Relaxed point defects in Cu2Ga2Te3S (C2)

Each is one defect in a periodic cell, named by the atoms that it adds and removes. Nearby atoms may have rearranged, and its site needn't be the most stable one. Unless it was free, the lattice is the bulk crystal's, which may come from another functional.

One interstitial Zn atom (Cu12Ga12S6Te18Zn), relaxed in HSE06:
49
Lattice="-3.8806 8.7555 -5.2172 3.8806 8.7555 5.2172 5.1234 0 -10.4421" pbc="T T T"
Zn 0.935 9.691 -13.456
Te 2.476 7.249 -11.754
Te 2.595 13.038 -11.79
Cu 0.412 8.651 -11.135
Te 4.959 10.091 -10.434
Cu 3.276 5.88 -9.652
Cu 3.171 11.798 -9.628
Te 1.271 10.121 -9.245
Ga 6.144 2.766 -8.67
Ga 5.663 8.546 -8.453
Ga 5.676 14.396 -8.462
S 3.831 7.229 -7.9
S 3.847 13.099 -7.883
Ga 2.03 8.568 -7.286
Ga 1.984 14.36 -7.278
Ga 1.702 2.601 -7.194
Te -0.021 7.184 -6.507
Te 6.44 10.09 -6.492
Te -0.046 12.981 -6.481
Cu 4.36 5.707 -6.295
Cu 4.581 11.805 -6.167
Cu -1.913 8.871 -6.073
Te 2.502 4.192 -5.302
Te 2.799 10.113 -5.325
Te 2.428 15.836 -5.147
Cu 6.892 8.551 -4.495
Cu 0.683 5.848 -4.43
Cu 1.066 11.851 -4.446
Te 4.973 6.926 -4.113
Te -0.782 10.153 -4.146
Te 5.219 12.987 -3.986
Ga 3.095 8.516 -3.26
Ga 3.09 2.695 -3.234
Ga 3.147 14.326 -3.187
S 1.263 7.211 -2.689
S 1.283 1.378 -2.643
S 1.286 13.117 -2.561
S 6.631 9.363 -2.306
Ga -0.523 8.586 -2.115
Ga -0.508 2.713 -2.026
Ga -0.524 14.487 -2.033
Te 3.477 10.08 -1.224
Cu 1.927 5.912 -0.955
Cu 1.622 11.753 -0.775
Te 0.081 4.358 -0.09
Te 0.046 16.074 0.024
Cu 4.496 8.852 0.805
Te 2.591 7.192 1.193
Te 2.599 13.008 1.226

One interstitial Ag atom (AgCu12Ga12S6Te18, charge -1), loosely relaxed in r2SCAN+rVV10:
49
Lattice="-3.8806 8.7555 -5.2172 3.8806 8.7555 5.2172 5.1234 0 -10.4421" pbc="T T T"
Ga 2.259 10.371 -12.115
Te 2.498 7.077 -11.716
Cu 0.544 8.706 -11.19
Te 5.01 10.087 -10.519
Cu 3.136 11.825 -9.707
Cu 3.267 5.823 -9.629
Ag 5.187 1.741 -9.513
Te 1.249 10.109 -9.138
Ga 5.611 8.536 -8.474
Ga 5.632 14.349 -8.491
S 3.785 7.191 -7.884
S 3.817 13.019 -7.886
S 3.483 1.104 -7.751
Ga 1.864 2.599 -7.292
Ga 2.001 14.358 -7.296
Ga 1.998 8.526 -7.208
Te 6.348 4.352 -6.609
Te -0.129 7.209 -6.489
Te 6.372 10.12 -6.543
Te -0.066 13.015 -6.484
Cu 4.346 5.853 -6.148
Cu 4.46 11.752 -6.128
Cu -2.058 8.917 -6.04
Te 2.502 4.242 -5.312
Te 2.651 10.127 -5.239
Te 2.48 15.942 -5.223
Cu 0.654 5.845 -4.477
Cu 6.999 8.737 -4.481
Cu 0.829 11.767 -4.465
Te 5.105 7.093 -4.073
Te -1.044 10.106 -4.021
Te 5.169 13.008 -4.018
Ga 3.03 2.723 -3.228
Ga 3.1 8.491 -3.22
Ga 3.084 14.357 -3.222
S 1.316 7.081 -2.696
S 1.215 1.4 -2.641
S 1.25 13.05 -2.65
Ga -0.502 8.411 -2.151
Ga -0.573 2.839 -2.062
Ga -0.577 14.401 -2.056
Te 3.654 10.074 -1.235
Cu 1.884 5.869 -0.886
Cu 1.717 11.695 -0.9
Te 0.035 4.324 -0.039
Te -0.018 16.007 -0.038
Cu 4.517 8.84 0.83
Te 2.557 13.011 1.099
Te 2.584 7.209 1.178

One interstitial Ag atom (AgCu12Ga12S6Te18, atomic moments summing to 0.7 μB), loosely relaxed in r2SCAN+rVV10:
49
Lattice="-3.8806 8.7555 -5.2172 3.8806 8.7555 5.2172 5.1234 0 -10.4421" pbc="T T T"
Ga 2.272 10.44 -12.213
Te 2.516 7.084 -11.717
Cu 0.651 8.797 -11.252
Te 5.007 10.084 -10.527
Te 5.076 15.968 -10.502
Cu 3.157 11.824 -9.665
Ag 5.179 1.742 -9.609
Cu 3.245 5.818 -9.612
Te 1.261 10.134 -9.138
Ga 5.618 8.537 -8.467
Ga 5.62 14.345 -8.493
S 3.793 7.184 -7.888
S 3.813 13.028 -7.856
S 3.523 1.149 -7.783
Ga 1.868 2.618 -7.27
Ga 2.001 14.378 -7.273
Ga 1.996 8.509 -7.222
Te 6.318 4.313 -6.569
Te -0.139 7.223 -6.475
Te 6.354 10.128 -6.537
Te -0.061 13.009 -6.463
Cu 4.311 5.845 -6.138
Cu 4.427 11.74 -6.101
Cu -2.09 8.897 -6.025
Te 2.482 4.249 -5.293
Te 2.599 10.12 -5.239
Te 2.553 16.001 -5.245
Cu 0.625 5.843 -4.471
Cu 7.005 8.731 -4.489
Cu 0.781 11.742 -4.436
Te 5.112 7.094 -4.069
Te -1.089 10.076 -3.963
Te 5.154 13.001 -4.006
Ga 3.025 2.729 -3.216
Ga 3.104 8.491 -3.228
Ga 3.092 14.387 -3.231
S 1.34 7.058 -2.698
S 1.262 13.047 -2.665
S 1.21 1.399 -2.632
Ga -0.586 2.84 -2.071
Ga -0.456 8.36 -2.12
Ga -0.577 14.351 -2.086
Te 3.668 10.058 -1.233
Cu 1.894 5.864 -0.874
Cu 1.734 11.685 -0.918
Te 0.022 4.346 -0.052
Cu 4.549 8.819 0.832
Te 2.541 13.008 1.097
Te 2.597 7.198 1.184

One interstitial Ag atom (AgCu24Ga24S12Te36, charge +1), relaxed in r2SCAN+rVV10:
97
Lattice="-1.319 8.7555 -10.4382 12.8847 -5.837 -0.0078 -7.7613 -5.837 -10.4344" pbc="T T T"
S 2.515 -1.611 -18.266
S -4.017 1.249 -18.226
Ga -5.804 2.658 -17.657
Ga 0.704 -0.28 -17.644
Te 5.017 -4.546 -16.872
Te -1.4 -1.615 -16.874
Cu 3.099 -2.914 -16.508
Cu -3.349 -0.025 -16.48
Te 1.22 -4.481 -15.671
Te 1.246 1.353 -15.658
Te -5.204 4.269 -15.656
Te -5.221 -1.582 -15.644
Cu -0.64 -2.915 -14.803
Cu -7.08 0.003 -14.799
Cu 5.819 0.008 -14.807
Cu -0.626 2.907 -14.803
Te 3.872 -7.467 -14.455
Te -2.585 -4.533 -14.451
Te 3.871 -1.605 -14.457
Te -2.567 1.291 -14.441
Ga 1.769 -6.139 -13.706
Ga -4.669 -3.19 -13.625
Ga 1.796 -0.262 -13.633
Ga -4.636 2.655 -13.638
S 6.416 -4.52 -13.065
S -0.051 -1.596 -13.057
S 6.404 1.316 -13.055
S -0.054 4.224 -13.052
Ga 4.55 -9.02 -12.461
Ga -1.888 -6.152 -12.529
Ga 4.644 -3.126 -12.486
Ga -1.88 -0.261 -12.453
Ga 4.582 2.658 -12.47
Ga -1.872 5.576 -12.461
Te 2.553 -4.536 -11.782
Te -3.968 -1.612 -11.659
Te 8.933 -1.614 -11.668
Te 2.491 1.316 -11.671
Cu 0.539 -8.777 -11.305
Cu -5.899 -5.844 -11.287
Cu 6.987 -5.829 -11.304
Cu 0.562 -2.886 -11.32
Cu 7.004 0.009 -11.304
Cu 0.545 2.916 -11.302
Te -1.473 -4.526 -10.457
Te 5.118 -7.406 -10.439
Te 5.133 -1.558 -10.437
Te -1.33 1.358 -10.445
Te 5.105 4.266 -10.441
Te -1.328 7.182 -10.437
Cu 3.267 -5.857 -9.595
Cu -3.267 -2.878 -9.555
Cu 3.293 0.045 -9.611
Cu -3.196 2.927 -9.586
Cu 9.693 2.921 -9.587
Cu 3.214 5.807 -9.58
Ag 1.08 -4.453 -9.272
Te 1.252 -7.498 -9.206
Te -5.168 -4.541 -9.211
Te 7.763 -4.545 -9.237
Te 1.326 -1.533 -9.185
Te 7.75 1.304 -9.236
Te 1.28 4.197 -9.221
Ga 5.654 -9.014 -8.405
Ga -0.901 -6.19 -8.376
Ga 5.714 -3.174 -8.423
Ga -0.816 -0.235 -8.407
Ga 5.676 2.656 -8.424
Ga -0.787 5.566 -8.417
S 3.882 -4.509 -7.812
S -2.614 -1.601 -7.813
S 10.27 -1.609 -7.835
S 3.842 1.324 -7.832
Ga 8.451 -0.255 -7.259
Ga 8.443 -6.093 -7.24
Ga 2.007 2.652 -7.24
Ga 2.088 -3.113 -7.142
Te 6.371 -7.453 -6.437
Te -0.084 -4.541 -6.432
Te 6.374 -1.607 -6.445
Te -0.075 1.3 -6.43
Cu 4.441 -5.838 -6.065
Cu -2.014 -2.92 -6.071
Cu 10.872 -2.924 -6.088
Cu 4.445 0.011 -6.088
Te 8.999 -4.483 -5.225
Te 2.58 -1.525 -5.144
Cu 7.122 -2.92 -4.38
Cu 0.667 0.015 -4.345
Te 5.184 -4.531 -4.004
Te -1.262 -1.621 -4.004
Ga 9.55 -6.098 -3.206
Ga 3.109 -3.205 -3.164
S 7.721 -1.628 -2.621
S 1.262 1.317 -2.592
Te 10.243 -4.541 -1.218
Te 3.803 -1.621 -1.208

One interstitial Ag atom (AgCu12Ga12S6Te18, charge +1), relaxed in HSE06:
49
Lattice="-3.8806 8.7555 -5.2172 3.8806 8.7555 5.2172 5.1234 0 -10.4421" pbc="T T T"
Te 2.568 7.135 -11.781
Te 2.484 12.962 -11.684
Cu 0.546 8.792 -11.334
Cu 3.291 5.808 -9.604
Cu 3.311 11.703 -9.619
Ag 1.083 7.22 -9.291
Te 1.328 10.121 -9.166
Ga 5.674 14.306 -8.486
Ga 5.686 2.651 -8.426
Ga 5.701 8.497 -8.417
S 3.835 1.359 -7.85
S 3.869 7.201 -7.815
S 3.862 13.014 -7.836
Ga 2.004 14.291 -7.313
Ga 2.022 2.658 -7.207
Ga 2.084 8.568 -7.134
Te -0.064 7.121 -6.461
Te 6.4 10.055 -6.463
Te -0.055 12.968 -6.479
Cu 4.433 5.836 -6.078
Cu -2.009 8.745 -6.087
Cu 4.452 11.67 -6.095
Te 2.564 4.253 -5.218
Te 2.406 15.866 -5.233
Te 2.587 10.125 -5.149
Cu 0.7 5.846 -4.361
Cu 7.141 8.76 -4.377
Cu 0.653 11.679 -4.383
Te 5.193 7.138 -4.008
Te -1.271 10.043 -3.999
Te 5.138 12.942 -3.971
Ga 3.077 2.669 -3.204
Ga 3.144 8.478 -3.179
Ga 2.987 14.236 -3.17
S 1.271 1.36 -2.591
S 1.302 7.188 -2.616
S 1.192 12.958 -2.576
Ga -0.563 2.677 -2.016
Ga -0.484 8.545 -2.037
Ga -0.599 14.335 -2.016
Te 3.831 10.06 -1.245
Cu 1.877 5.837 -0.865
Cu 1.877 11.663 -0.836
Te 0.019 4.235 0.004
Te 0.016 10.072 0.012
Te -0.007 15.914 -0.022
Cu 4.502 8.817 0.887
Te 2.612 7.126 1.23
Te 2.634 12.974 1.228

One interstitial Ag atom (AgCu12Ga12S6Te18, atomic moments summing to 0.7 μB), loosely relaxed in HSE06:
49
Lattice="-3.8806 8.7555 -5.2172 3.8806 8.7555 5.2172 5.1234 0 -10.4421" pbc="T T T"
Ga 2.268 10.453 -12.217
Te 2.521 7.106 -11.727
Cu 0.635 8.785 -11.25
Te 4.994 10.042 -10.535
Cu 3.172 11.833 -9.657
Ag 5.175 1.744 -9.623
Cu 3.258 5.814 -9.614
Te 1.27 10.134 -9.15
Ga 5.63 8.541 -8.462
Ga 5.628 14.365 -8.495
S 3.794 7.222 -7.89
S 3.533 1.173 -7.785
S 3.823 13.068 -7.848
Ga 1.864 2.611 -7.265
Ga 1.994 14.377 -7.269
Ga 1.985 8.515 -7.233
Te 6.331 4.321 -6.57
Te -0.127 7.222 -6.487
Te 6.376 10.137 -6.543
Te -0.058 13.005 -6.472
Cu 4.298 5.838 -6.144
Cu 4.427 11.736 -6.096
Cu -2.078 8.89 -6.04
Te 2.477 4.215 -5.283
Te 2.59 10.087 -5.246
Te 2.55 15.962 -5.246
Cu 0.631 5.843 -4.466
Cu 6.993 8.719 -4.484
Cu 0.771 11.732 -4.43
Te 5.101 7.08 -4.056
Te 5.152 13.005 -3.988
Te -1.118 10.065 -3.939
Ga 3.039 2.721 -3.214
Ga 3.117 8.499 -3.232
Ga 3.097 14.394 -3.23
S 1.348 7.096 -2.695
S 1.259 13.083 -2.67
S 1.21 1.434 -2.636
Ga -0.588 2.856 -2.081
Ga -0.464 8.351 -2.112
Ga -0.572 14.371 -2.08
Te 3.665 10.051 -1.234
Cu 1.886 5.855 -0.874
Cu 1.719 11.675 -0.93
Te -0.039 15.962 -0.053
Te 0.031 4.3 -0.045
Cu 4.551 8.808 0.838
Te 2.528 13.008 1.088
Te 2.585 7.188 1.196

One interstitial Ag atom (AgCu12Ga12S6Te18, charge -1), loosely relaxed in HSE06:
49
Lattice="-3.8806 8.7555 -5.2172 3.8806 8.7555 5.2172 5.1234 0 -10.4421" pbc="T T T"
Ga 2.265 10.377 -12.109
Te 2.508 7.093 -11.73
Cu 0.527 8.69 -11.194
Te 5.003 10.044 -10.526
Cu 3.153 11.838 -9.698
Cu 3.276 5.816 -9.628
Ag 5.193 1.744 -9.517
Te 1.256 10.108 -9.15
Ga 5.626 8.538 -8.468
Ga 5.642 14.368 -8.494
S 3.786 7.227 -7.888
S 3.824 13.062 -7.872
S 3.482 1.123 -7.761
Ga 1.859 2.593 -7.29
Ga 1.988 14.359 -7.288
Ga 1.983 8.527 -7.217
Te 6.364 4.36 -6.618
Te 6.394 10.134 -6.552
Te -0.123 7.203 -6.493
Te -0.065 13.006 -6.485
Cu 4.337 5.847 -6.153
Cu -2.048 8.91 -6.054
Cu 4.457 11.749 -6.118
Te 2.495 4.21 -5.307
Te 2.645 10.089 -5.243
Te 2.469 15.902 -5.226
Cu 0.656 5.838 -4.468
Cu 6.989 8.722 -4.485
Cu 0.828 11.756 -4.456
Te 5.086 7.088 -4.051
Te -1.064 10.102 -4.012
Te 5.158 13.009 -3.997
Ga 3.045 2.719 -3.227
Ga 3.106 8.502 -3.214
Ga 3.09 14.368 -3.223
S 1.321 7.115 -2.692
S 1.247 13.092 -2.654
S 1.217 1.436 -2.645
Ga -0.51 8.407 -2.157
Ga -0.575 2.854 -2.07
Ga -0.575 14.425 -2.054
Te 3.654 10.072 -1.233
Cu 1.874 5.858 -0.886
Cu 1.702 11.686 -0.915
Te 0.045 4.281 -0.03
Te -0.005 16.001 -0.032
Cu 4.525 8.832 0.834
Te 2.543 13.004 1.094
Te 2.58 7.203 1.18

One interstitial Li atom (Cu12Ga12LiS6Te18, charge -1), relaxed in r2SCAN+rVV10:
49
Lattice="-3.8806 8.7555 -5.2172 3.8806 8.7555 5.2172 5.1234 0 -10.4421" pbc="T T T"
Te 2.499 7.083 -11.669
Te 2.492 12.883 -11.609
Cu 0.541 8.698 -11.325
Te 5.078 15.904 -10.401
Cu 3.277 5.685 -9.645
Cu 3.218 11.55 -9.534
Te 1.123 10.039 -9.238
Li 1.681 7.44 -8.554
Ga 5.632 2.583 -8.37
Ga 5.698 8.361 -8.443
Ga 5.626 14.265 -8.415
S 3.954 6.953 -7.893
S 3.778 1.284 -7.827
S 3.8 12.947 -7.786
Ga 3.402 9.719 -7.61
Ga 1.972 2.633 -7.219
Ga 1.964 14.301 -7.224
Te -0.021 7.203 -6.51
Te -0.101 12.919 -6.451
Te 6.402 10 -6.448
Cu 4.435 5.756 -6.057
Cu -2.032 8.688 -6.096
Cu 4.322 11.549 -5.983
Te 2.465 4.293 -5.238
Te 2.573 15.847 -5.189
Te 2.316 10.056 -5.079
Cu 0.582 5.898 -4.422
Cu 7.076 8.711 -4.351
Cu 0.537 11.713 -4.278
Te 5.128 7.103 -3.986
Te -1.33 9.995 -3.992
Te 5.117 12.934 -3.972
Ga 3.007 2.661 -3.251
Ga 3.057 8.485 -3.182
Ga 3.026 14.289 -3.032
S 1.246 1.286 -2.599
S 1.263 7.081 -2.6
S 1.196 12.944 -2.534
Ga -0.549 2.613 -1.992
Ga -0.536 8.44 -2.049
Ga -0.606 14.291 -1.961
Te 3.809 10.005 -1.184
Cu 1.876 5.812 -0.839
Cu 1.884 11.637 -0.824
Te 0.036 4.187 0.02
Te 0.027 10.02 -0.035
Cu 4.62 8.716 0.857
Te 2.695 7.074 1.23
Te 2.607 12.949 1.253

One interstitial Li atom (Cu12Ga12LiS6Te18, atomic moments summing to 0.7 μB), loosely relaxed in r2SCAN+rVV10:
49
Lattice="-3.8806 8.7555 -5.2172 3.8806 8.7555 5.2172 5.1234 0 -10.4421" pbc="T T T"
Te 2.539 7.128 -11.728
Te 2.392 12.946 -11.657
Cu 0.599 8.78 -11.327
Te 5.111 10.084 -10.415
Cu 3.326 5.836 -9.62
Cu 3.244 11.681 -9.605
Li 1.181 7.198 -9.228
Te 1.316 10.054 -9.171
Ga 5.67 2.645 -8.451
Ga 5.656 14.307 -8.476
Ga 5.703 8.467 -8.43
S 3.842 1.325 -7.853
S 3.843 12.987 -7.851
S 3.838 7.191 -7.841
Ga 2.026 14.347 -7.283
Ga 2.028 2.674 -7.242
Ga 2.097 8.619 -7.025
Te -0.014 7.131 -6.55
Te 6.396 10.058 -6.469
Te -0.047 12.987 -6.465
Cu 4.38 5.858 -6.098
Cu -1.986 8.693 -6.135
Cu 4.524 11.744 -6.089
Te 2.569 15.952 -5.274
Te 2.526 4.277 -5.209
Te 2.637 10.271 -5.084
Cu 0.673 5.908 -4.409
Cu 7.128 8.762 -4.378
Cu 0.575 11.647 -4.385
Te 5.176 7.149 -4.036
Te -1.305 9.989 -4.038
Te 5.224 13.008 -3.983
Ga 3.098 2.661 -3.211
Ga 3.142 8.525 -3.172
Ga 2.87 14.156 -3.169
S 1.287 1.32 -2.608
S 1.299 7.185 -2.637
S 1.026 12.799 -2.51
Ga -0.538 2.669 -2.036
Ga -0.504 8.531 -2.032
Ga -0.656 14.278 -1.986
Te 3.838 10.07 -1.194
Cu 1.908 5.876 -0.892
Cu 1.864 11.629 -0.783
Te 0.057 4.27 -0.026
Te -0.019 15.929 -0.031
Cu 4.582 8.762 0.869
Te 2.658 7.113 1.23
Te 2.647 13.001 1.213

One interstitial Li atom (Cu24Ga24LiS12Te36, charge +1), relaxed in r2SCAN+rVV10:
97
Lattice="-1.319 8.7555 -10.4382 12.8847 -5.837 -0.0078 -7.7613 -5.837 -10.4344" pbc="T T T"
S 2.512 -1.609 -18.273
S -3.983 1.265 -18.235
Ga -5.789 2.657 -17.655
Ga 0.701 -0.273 -17.649
Te 5.027 -4.548 -16.873
Te -1.395 -1.619 -16.877
Cu 3.099 -2.921 -16.521
Cu -3.34 -0.023 -16.486
Te 1.22 -4.491 -15.671
Te 1.238 1.353 -15.655
Te -5.205 4.272 -15.653
Te -5.22 -1.579 -15.65
Cu -0.633 -2.912 -14.799
Cu -7.084 -0.003 -14.795
Cu 5.802 0.002 -14.81
Cu -0.638 2.916 -14.81
Te 3.865 -7.467 -14.451
Te 3.86 -1.622 -14.454
Te -2.576 -4.529 -14.435
Te -2.575 1.295 -14.439
Ga 1.764 -6.137 -13.69
Ga -4.667 -3.187 -13.627
Ga 1.796 -0.262 -13.629
Ga -4.649 2.655 -13.632
S 6.4 -4.524 -13.058
S 6.394 1.31 -13.057
S -0.057 4.224 -13.052
S -0.04 -1.604 -13.044
Ga 4.553 -9.027 -12.465
Ga -1.872 -6.133 -12.498
Ga 4.616 -3.139 -12.47
Ga -1.873 -0.263 -12.458
Ga 4.571 2.651 -12.468
Ga -1.877 5.574 -12.453
Te 2.522 -4.547 -11.733
Te -3.955 -1.619 -11.657
Te 8.928 -1.62 -11.66
Te 2.487 1.304 -11.656
Cu 0.546 -8.774 -11.3
Cu -5.898 -5.841 -11.281
Cu 7 -5.832 -11.308
Cu 0.563 -2.919 -11.3
Cu 7 0.006 -11.306
Cu 0.543 2.913 -11.303
Te 5.143 -7.424 -10.445
Te -1.375 -4.508 -10.434
Te 5.126 -1.557 -10.438
Te -1.331 1.351 -10.44
Te 5.109 4.263 -10.443
Te -1.329 7.184 -10.435
Cu 3.282 -5.884 -9.63
Cu -3.227 -2.904 -9.567
Cu 3.259 0.007 -9.595
Cu -3.206 2.915 -9.58
Cu 9.683 2.912 -9.585
Cu 3.226 5.811 -9.579
Li 1.166 -4.485 -9.28
Te 1.274 -7.473 -9.217
Te -5.15 -4.544 -9.21
Te 7.741 -4.545 -9.232
Te 1.308 -1.607 -9.191
Te 7.742 1.295 -9.232
Te 1.284 4.203 -9.222
Ga 5.665 -9.023 -8.403
Ga -0.867 -6.18 -8.383
Ga 5.674 -3.186 -8.427
Ga -0.808 -0.254 -8.413
Ga 5.669 2.649 -8.424
Ga -0.786 5.567 -8.417
S 3.807 -4.515 -7.85
S -2.618 -1.607 -7.818
S 10.271 -1.613 -7.836
S 3.835 1.311 -7.834
Ga 8.445 -0.271 -7.259
Ga 8.441 -6.097 -7.243
Ga 2.006 2.65 -7.244
Ga 2.069 -3.088 -7.113
Te -0.065 -4.532 -6.457
Te 6.358 -7.446 -6.438
Te 6.364 -1.623 -6.447
Te -0.075 1.294 -6.438
Cu 4.417 -5.827 -6.096
Cu -2.009 -2.92 -6.074
Cu 10.871 -2.926 -6.088
Cu 4.456 0.021 -6.079
Te 8.994 -4.487 -5.228
Te 2.589 -1.511 -5.127
Cu 7.115 -2.93 -4.376
Cu 0.654 0.014 -4.342
Te 5.174 -4.544 -4.013
Te -1.268 -1.627 -3.999
Ga 9.54 -6.102 -3.207
Ga 3.114 -3.21 -3.15
S 7.716 -1.632 -2.62
S 1.265 1.313 -2.593
Te 10.244 -4.547 -1.219
Te 3.811 -1.613 -1.201

One interstitial Li atom (Cu12Ga12LiS6Te18, charge +1), relaxed in HSE06:
49
Lattice="-3.8806 8.7555 -5.2172 3.8806 8.7555 5.2172 5.1234 0 -10.4421" pbc="T T T"
Te 2.53 7.129 -11.743
Te 2.476 12.971 -11.685
Cu 0.552 8.761 -11.309
Cu 3.299 5.805 -9.634
Cu 3.258 11.679 -9.615
Li 1.165 7.195 -9.296
Te 1.303 10.054 -9.172
Ga 5.664 14.305 -8.473
Ga 5.68 2.65 -8.423
Ga 5.678 8.496 -8.431
S 3.837 1.353 -7.835
S 3.811 7.207 -7.85
S 3.847 13.006 -7.847
Ga 2.012 14.307 -7.29
Ga 2.022 2.667 -7.215
Ga 2.063 8.589 -7.119
Te -0.046 7.137 -6.496
Te 6.384 10.046 -6.468
Te -0.05 12.97 -6.471
Cu 4.416 5.857 -6.099
Cu -2.003 8.747 -6.083
Cu 4.457 11.687 -6.091
Te 2.561 4.254 -5.214
Te 2.509 15.883 -5.221
Te 2.59 10.131 -5.142
Cu 0.691 5.858 -4.38
Cu 7.132 8.763 -4.37
Cu 0.655 11.685 -4.369
Te 5.183 7.134 -4.001
Te -1.27 10.041 -3.987
Te 5.157 12.977 -3.978
Ga 3.087 2.661 -3.203
Ga 3.135 8.476 -3.167
Ga 3.018 14.257 -3.182
S 1.274 1.35 -2.601
S 1.284 7.187 -2.617
S 1.219 12.988 -2.581
Ga -0.565 2.658 -2.026
Ga -0.513 8.531 -2.022
Ga -0.597 14.344 -2.011
Te 3.839 10.06 -1.234
Cu 1.878 5.839 -0.867
Cu 1.882 11.669 -0.837
Te 0.021 4.222 -0.006
Te 0.003 10.086 0.004
Te -0.007 15.922 -0.011
Cu 4.545 8.778 0.872
Te 2.608 7.129 1.23
Te 2.632 12.976 1.232

One interstitial Li atom (Cu12Ga12LiS6Te18, atomic moments summing to 0.7 μB), loosely relaxed in HSE06:
49
Lattice="-3.8806 8.7555 -5.2172 3.8806 8.7555 5.2172 5.1234 0 -10.4421" pbc="T T T"
Te 2.549 7.126 -11.73
Te 2.377 12.945 -11.658
Cu 0.59 8.779 -11.331
Te 5.111 10.051 -10.418
Cu 3.342 5.83 -9.613
Cu 3.248 11.674 -9.606
Li 1.182 7.189 -9.233
Te 1.308 10.045 -9.156
Ga 5.664 14.317 -8.471
Ga 5.673 2.655 -8.446
Ga 5.704 8.478 -8.426
S 3.843 1.356 -7.857
S 3.844 13.024 -7.857
S 3.827 7.238 -7.838
Ga 2.031 2.689 -7.251
Ga 2.028 14.362 -7.278
Ga 2.087 8.641 -7.031
Te 0.023 7.141 -6.57
Te 6.407 10.059 -6.48
Te -0.029 12.984 -6.484
Cu 4.359 5.861 -6.098
Cu -1.985 8.681 -6.139
Cu 4.528 11.753 -6.091
Te 2.575 15.924 -5.259
Te 2.52 4.244 -5.209
Te 2.654 10.241 -5.092
Cu 0.677 5.91 -4.41
Cu 7.135 8.755 -4.381
Cu 0.577 11.627 -4.399
Te 5.165 7.147 -4.027
Te -1.329 9.982 -4.024
Te 5.222 13.014 -3.972
Ga 3.105 2.666 -3.214
Ga 3.148 8.53 -3.167
Ga 2.869 14.142 -3.158
S 1.29 1.35 -2.607
S 1.301 7.216 -2.632
S 0.995 12.808 -2.513
Ga -0.542 2.671 -2.039
Ga -0.512 8.533 -2.032
Ga -0.676 14.271 -1.98
Te 3.856 10.078 -1.212
Cu 1.91 5.87 -0.888
Cu 1.86 11.626 -0.784
Te 0.065 4.236 -0.031
Te -0.017 15.892 -0.031
Cu 4.585 8.758 0.868
Te 2.644 7.109 1.248
Te 2.639 13.001 1.226

One interstitial Li atom (Cu12Ga12LiS6Te18, charge -1), loosely relaxed in HSE06:
49
Lattice="-3.8806 8.7555 -5.2172 3.8806 8.7555 5.2172 5.1234 0 -10.4421" pbc="T T T"
Te 2.508 7.085 -11.683
Te 2.495 12.891 -11.638
Cu 0.53 8.695 -11.333
Te 5.074 15.876 -10.391
Cu 3.287 5.685 -9.644
Cu 3.21 11.553 -9.55
Te 1.11 10.028 -9.227
Li 1.684 7.446 -8.565
Ga 5.72 8.347 -8.452
Ga 5.644 2.582 -8.374
Ga 5.626 14.266 -8.408
S 3.956 6.996 -7.898
S 3.777 1.319 -7.835
S 3.802 12.96 -7.786
Ga 3.384 9.716 -7.596
Ga 1.968 2.643 -7.216
Ga 1.971 14.303 -7.219
Te 0.009 7.221 -6.532
Te 6.395 9.991 -6.482
Te -0.086 12.914 -6.473
Cu 4.427 5.763 -6.059
Cu -2.031 8.672 -6.105
Cu 4.322 11.556 -5.957
Te 2.467 4.268 -5.233
Te 2.585 15.811 -5.174
Te 2.298 10.031 -5.082
Cu 0.581 5.897 -4.433
Cu 7.072 8.712 -4.359
Cu 0.533 11.709 -4.283
Te 5.117 7.096 -3.966
Te -1.332 9.977 -3.994
Te 5.096 12.964 -3.938
Ga 3.012 2.662 -3.249
Ga 3.06 8.491 -3.181
Ga 3.018 14.305 -3.018
S 1.245 1.319 -2.594
S 1.258 7.112 -2.606
S 1.192 12.967 -2.535
Ga -0.561 2.615 -1.992
Ga -0.539 8.45 -2.039
Ga -0.605 14.3 -1.962
Te 3.823 10 -1.191
Cu 1.877 5.808 -0.846
Cu 1.876 11.627 -0.821
Te 0.047 4.156 0.022
Te 0.029 9.987 -0.006
Cu 4.634 8.711 0.863
Te 2.709 7.062 1.233
Te 2.591 12.941 1.271

One interstitial B atom (BCu12Ga12S6Te18, charge +3), relaxed in r2SCAN+rVV10:
49
Lattice="-3.8806 8.7555 -5.2172 3.8806 8.7555 5.2172 5.1234 0 -10.4421" pbc="T T T"
Te 2.554 7.134 -11.667
Te 2.498 12.953 -11.596
Cu 0.597 8.69 -11.193
Te 5.046 16 -10.401
Te 4.641 3.867 -10.349
Cu 3.18 5.947 -9.539
Cu 3.313 11.697 -9.506
Te 1.372 10.065 -9.207
Te 1.37 4.195 -9.035
Ga 5.421 8.188 -8.772
Ga 5.65 14.361 -8.408
Ga 5.739 2.554 -8.276
S 3.859 1.283 -7.658
S 3.751 7.093 -7.711
S 3.89 12.988 -7.738
Ga 2.021 14.336 -7.251
Ga 1.971 8.547 -7.196
Ga 2.054 2.617 -6.991
Te 6.468 9.93 -6.785
Te -0.063 7.097 -6.444
Te -0.088 12.979 -6.426
Cu -2.037 8.693 -6.057
Cu 4.491 5.845 -5.981
Cu 4.724 11.67 -6.002
Te 2.66 10.173 -5.229
Te 2.559 15.918 -5.228
Te 2.606 4.312 -5.113
B 6.603 11.351 -5.013
Cu 0.7 5.852 -4.365
Cu 6.98 9.287 -4.404
Cu 0.733 11.689 -4.376
Te -1.222 10.063 -4.062
Te 5.287 7.238 -4.002
Ga 3.182 2.637 -3.188
Ga 3.16 8.528 -3.234
Ga 2.949 14.364 -3.193
S 1.393 1.225 -2.67
S 1.292 7.227 -2.685
S 1.229 12.976 -2.582
Ga -0.367 2.602 -2.278
Ga -0.543 8.534 -2.079
Ga -0.581 14.326 -1.943
Te 3.796 10.045 -1.192
Cu 2.163 6.11 -1.015
Cu 1.903 11.696 -0.857
Te -0.005 10.113 -0.038
Cu 4.55 8.698 0.818
Te 2.591 7.085 1.243
Te 2.619 13.027 1.174
